Relaxed structures from a DFT study of gaseous BiPh2; name: diphenylbismuth

They can include metastable forms and fragments. An ion may have rearranged or come apart. Learned potentials proposed many of the starting structures.

The neutral form of BiPh2 (1 Bi, 12 C and 10 H atoms, doublet), relaxed in ωB97X-D3(BJ):
23
pbc="F F F"
Bi 0.511 1.982 1.296
C 0.246 -1.198 1.195
C 0.64 -2.521 1.401
C 1.898 -2.804 1.938
C 2.762 -1.758 2.269
C 2.365 -0.434 2.063
C 1.106 -0.138 1.519
H -0.743 -0.991 0.774
H -0.041 -3.338 1.143
H 2.206 -3.841 2.098
H 3.748 -1.973 2.69
H 3.055 0.375 2.327
C -0.378 0.713 -1.496
C -1.146 0.582 -2.654
C -2.26 1.401 -2.855
C -2.601 2.356 -1.894
C -1.83 2.486 -0.736
C -0.713 1.665 -0.52
H 0.492 0.065 -1.351
H -0.872 -0.164 -3.407
H -2.861 1.297 -3.763
H -3.471 3.001 -2.046
H -2.113 3.238 0.009

The cation of BiPh2 (1 Bi, 12 C and 10 H atoms, charge +1, singlet), relaxed in ωB97X-D3(BJ):
23
pbc="F F F"
Bi 1.088 -0.533 1.835
C 0.889 -0.726 -1.31
C 1.047 -1.365 -2.536
C 1.476 -2.697 -2.581
C 1.771 -3.393 -1.405
C 1.639 -2.754 -0.175
C 1.175 -1.423 -0.117
H 0.567 0.318 -1.284
H 0.839 -0.826 -3.463
H 1.592 -3.195 -3.548
H 2.117 -4.429 -1.451
H 1.896 -3.299 0.741
C -0.318 2.109 2.398
C -1.248 3.139 2.282
C -2.237 3.071 1.296
C -2.303 1.978 0.424
C -1.363 0.955 0.516
C -0.355 1.02 1.501
H 0.439 2.159 3.188
H -1.212 3.99 2.967
H -2.975 3.874 1.213
H -3.094 1.926 -0.329
H -1.428 0.101 -0.162

The anion of BiPh2 (1 Bi, 12 C and 10 H atoms, charge -1, singlet), relaxed in ωB97X-D3(BJ):
23
pbc="F F F"
Bi -1.782 0.652 1.614
C 0.231 -1.624 0.477
C 1.172 -2.655 0.535
C 1.697 -3.07 1.765
C 1.27 -2.426 2.93
C 0.344 -1.379 2.859
C -0.205 -0.951 1.635
H -0.182 -1.334 -0.495
H 1.492 -3.151 -0.39
H 2.431 -3.882 1.813
H 1.672 -2.732 3.903
H 0.049 -0.869 3.784
C -2.128 2.015 -1.255
C -1.78 2.596 -2.479
C -0.446 2.612 -2.898
C 0.529 2.05 -2.065
C 0.173 1.494 -0.833
C -1.165 1.453 -0.395
H -3.185 1.985 -0.964
H -2.559 3.026 -3.119
H -0.168 3.055 -3.861
H 1.581 2.056 -2.374
H 0.957 1.081 -0.189
